Relaxed surfaces of La3AcSi4O13 (P-1)

Miller indices refer to the conventional cell with roughly a = 6.9 Å, b = 6.9 Å, c = 12.4 Å, alpha = 82.8°, beta = 90.7°, gamma = 89.9°. A slab's termination, or an adsorbate's site, needn't be the most stable one. Unless it was free, the lattice is the bulk crystal's, which may come from another functional.

A (001) slab (2 Ac, 6 La, 26 O and 8 Si atoms), relaxed in r2SCAN with the first 17 atoms held:
42
Lattice="6.8586 0 0 -0.025 6.9523 0 0 0 26.6105" pbc="T T F"
O 4.682 6.872 10.925
Si 5.691 1.154 11.342
Si 1.591 3.997 11.559
La 5.22 4.75 12.121
O 0.065 0.606 12.213
La 2.477 0.66 12.187
O 4.764 2.177 12.219
O 2.727 4.922 12.292
O 0.491 3.595 12.679
O 4.745 6.403 14.22
O 2.983 2.03 14.363
La 5.576 1.68 14.466
O 1.584 6.795 14.557
O 5.683 4.098 14.706
Ac 1.609 4.351 14.791
Si 2.115 1.111 15.432
Si 4.986 5.367 15.481
O 6.446 3.121 7.805
O 2.179 4.88 8.274
O 4.07 1.87 8.363
O 6.643 6.339 8.421
La 1.642 2.459 8.615
La 4.333 6.274 8.63
Si 5.291 2.828 8.879
Si 1.131 5.817 9.107
O 2.083 0.122 9.634
O 4.767 4.16 9.692
O 6.191 1.94 10.004
O 0.729 4.894 10.47
O 2.187 2.676 10.876
O 0.755 2.031 15.763
O 3.566 4.924 16.134
O 4.819 1.816 16.834
O 0.876 4.634 17.237
Si 3.375 1.308 17.441
Si 6.374 5.55 17.535
Ac -0.009 2.288 18.103
O 2.572 2.51 18.244
O -0.007 6.89 18.271
La 3.124 4.864 18.378
O 3.573 0.089 18.477
O 5.479 4.517 18.481

A (100) slab (4 Ac, 12 La, 52 O and 16 Si atoms), relaxed in r2SCAN:
84
Lattice="6.8586 0 0 -1.5947 12.3537 0 0 0 29.3673" pbc="T T F"
O 0.689 10.028 7.331
Si 1.001 11.042 8.51
Ac 0.294 7.948 8.628
O 4.648 8.286 8.584
O 2.255 12.08 8.571
O -0.419 5.412 8.853
O 2.425 6.633 8.867
O -0.442 11.747 9
O 1.845 2.014 9.103
O 4.085 3.937 9.179
La 1.679 4.344 9.268
Si 3.826 7.198 9.54
La 3.917 10.478 9.511
O 1.415 10.003 9.749
Si 1.021 0.829 9.841
Si 5.106 5.095 9.786
O 6.301 1.038 9.995
La 4.111 1.676 10.244
O 3.414 8.229 10.766
O -0.009 7.986 11.075
O 1.863 0.628 11.242
O 5.618 4.466 11.204
O 2.862 11.708 11.383
O 2.047 4.003 11.529
O 5.14 10.52 11.719
La 0.763 10.431 12.018
Si 0.489 7.211 12.407
Si 3.988 11.355 12.499
Si 1.814 5.213 12.624
La 3.925 8.15 13.023
O 3.242 5.857 13.072
O 6.158 0.365 13.197
O 4.07 2.053 13.161
O 1.383 8.318 13.262
La 1.602 1.872 13.358
O -0.822 6.953 13.387
Ac 5.259 4.545 13.603
O 3.223 10.433 13.59
O 1.13 4.397 13.876
O 0.589 11.948 13.95
Si 5.184 1.347 14.132
O 6.252 2.468 14.603
O -1.013 10.025 14.765
Si 0.054 11.146 15.235
O 4.65 0.545 15.418
O 4.109 8.096 15.492
O 2.016 2.06 15.778
Ac -0.02 7.948 15.765
O 6.061 5.54 15.981
La 3.637 10.621 16.01
O 3.856 4.175 16.105
O 1.169 10.44 16.206
O -0.919 12.128 16.171
La 1.314 4.343 16.344
O 1.997 6.636 16.295
Si 3.425 7.28 16.743
Si 1.251 1.138 16.869
Si 4.75 5.283 16.96
La 4.476 2.063 17.35
O 0.099 1.974 17.648
O 3.192 8.49 17.838
O 2.377 0.785 17.984
O 3.376 11.865 18.125
O -0.379 8.027 18.164
O 5.248 4.507 18.292
O 1.825 4.264 18.602
La 1.128 10.817 19.123
O -1.062 11.455 19.372
Si 4.218 11.664 19.526
O 3.824 2.49 19.618
Si 0.133 7.399 19.581
Si 1.412 5.295 19.827
La 1.322 2.016 19.856
La 3.56 8.15 20.1
O 1.154 8.556 20.188
O 3.394 10.479 20.264
O 5.681 0.746 20.368
O 2.814 5.86 20.5
O 5.657 7.082 20.514
Ac 4.945 4.545 20.739
O 2.984 0.413 20.797
O 0.591 4.207 20.783
Si 4.238 1.451 20.857
O 4.55 2.466 22.037

A (010) slab (4 Ac, 12 La, 52 O and 16 Si atoms), relaxed in r2SCAN:
84
Lattice="6.9524 0 0 -0.2536 12.4536 0 0 0 28.2082" pbc="T T F"
O 3.52 5.266 7.426
O 6.43 4.593 7.487
Si 5.012 5.103 8.128
O 2.025 2.008 8.43
La 1.622 4.283 8.353
O 4.52 8.445 8.445
O 1.471 10.232 8.386
O 6.714 0.388 8.51
O 3.832 11.727 8.492
La 6.011 10.368 8.641
La 4.616 1.561 9.145
Si 5.416 7.224 9.121
O -0.046 7.869 9.217
Si 2.516 11.139 9.221
Si 0.987 1.1 9.319
O 4.628 3.943 9.258
Ac 2.343 7.995 9.624
O 1.696 12.37 9.982
O 0.278 1.976 10.481
O 1.9 5.53 10.511
O 2.951 10.213 10.494
O 4.715 7.052 10.631
O 6.031 10.509 10.939
O 3.463 2.394 11.066
O 4.836 0.306 11.442
Ac 4.319 4.68 11.655
O 6.727 4.484 11.794
Si 1.082 5.408 11.966
Si 5.455 11.504 12.074
Si 3.923 1.438 12.28
O 2.547 8.249 12.252
La 1.86 10.878 12.533
La 4.939 8.387 12.676
La 0.608 2.243 12.814
O 2.616 0.757 12.911
O 6.694 12.089 12.945
O 2.041 4.508 12.979
Si 1.312 7.565 13.097
O 4.458 10.708 13.084
O 4.928 2.322 13.214
O 0.262 8.829 13.203
O 4.891 6.218 13.623
O 1.783 7.114 14.585
O 6.412 4.503 15.005
O 1.747 11.01 14.994
O 2.217 2.623 15.124
Si 5.363 5.766 15.111
O 4.633 8.823 15.229
O 4.312 0.121 15.297
O -0.019 1.242 15.263
La 6.066 11.089 15.395
La 1.735 4.944 15.532
La 4.814 2.453 15.675
Si 2.751 11.893 15.928
O 4.127 5.083 15.956
Si 1.219 1.828 16.134
Si 5.592 7.924 16.242
O -0.053 8.847 16.415
Ac 2.355 8.651 16.553
O 2.091 0.572 16.767
O 3.211 10.937 17.142
O 0.643 2.823 17.269
O 1.96 6.28 17.577
O 3.723 3.119 17.714
O 4.774 7.802 17.698
O 6.396 11.355 17.727
O 4.978 0.961 18.227
Ac 4.332 5.336 18.585
Si 5.687 12.232 18.889
Si 4.158 2.192 18.987
O 6.72 5.463 18.991
O 2.047 9.389 18.951
Si 1.258 6.108 19.087
La 2.058 11.77 19.064
La 0.663 2.963 19.567
O 0.214 0.49 19.698
O 2.842 1.604 19.716
O 5.203 3.099 19.823
O 2.154 4.886 19.763
O 4.649 11.323 19.779
La 5.052 9.048 19.855
Si 1.663 8.228 20.081
O 0.244 8.738 20.721
O 3.154 8.065 20.782
